Relaxed surfaces of KLaHfO4 (P-421m)

Miller indices refer to the conventional cell with roughly a = 5.7 Å, c = 13.2 Å. A slab's termination, or an adsorbate's site, needn't be the most stable one. Unless it was free, the lattice is the bulk crystal's, which may come from another functional.

A (001) slab (4 Hf, 4 K, 4 La and 16 O atoms), relaxed in r2SCAN:
28
Lattice="5.6801 0 0 0 5.6801 0 0 0 27.0521" pbc="T T F"
K 4.234 1.394 7.829
K 1.446 4.286 7.829
O 1.317 1.524 8.169
O 4.364 4.157 8.169
Hf 1.395 1.445 10.055
Hf 4.285 4.235 10.055
O 2.84 0 10.311
O 0 0 10.563
O 2.84 2.84 10.563
O 0 2.84 10.745
La 4.164 1.324 12.141
La 1.516 4.356 12.141
O 1.688 1.152 12.647
O 3.992 4.528 12.647
O 4.528 1.688 14.405
O 1.152 3.992 14.405
La 1.324 1.516 14.911
La 4.356 4.164 14.911
O 2.84 0 16.307
O 0 0 16.489
O 2.84 2.84 16.489
O 0 2.84 16.741
Hf 4.235 1.395 16.997
Hf 1.445 4.285 16.997
O 4.157 1.317 18.883
O 1.524 4.364 18.883
K 1.394 1.446 19.223
K 4.286 4.234 19.223
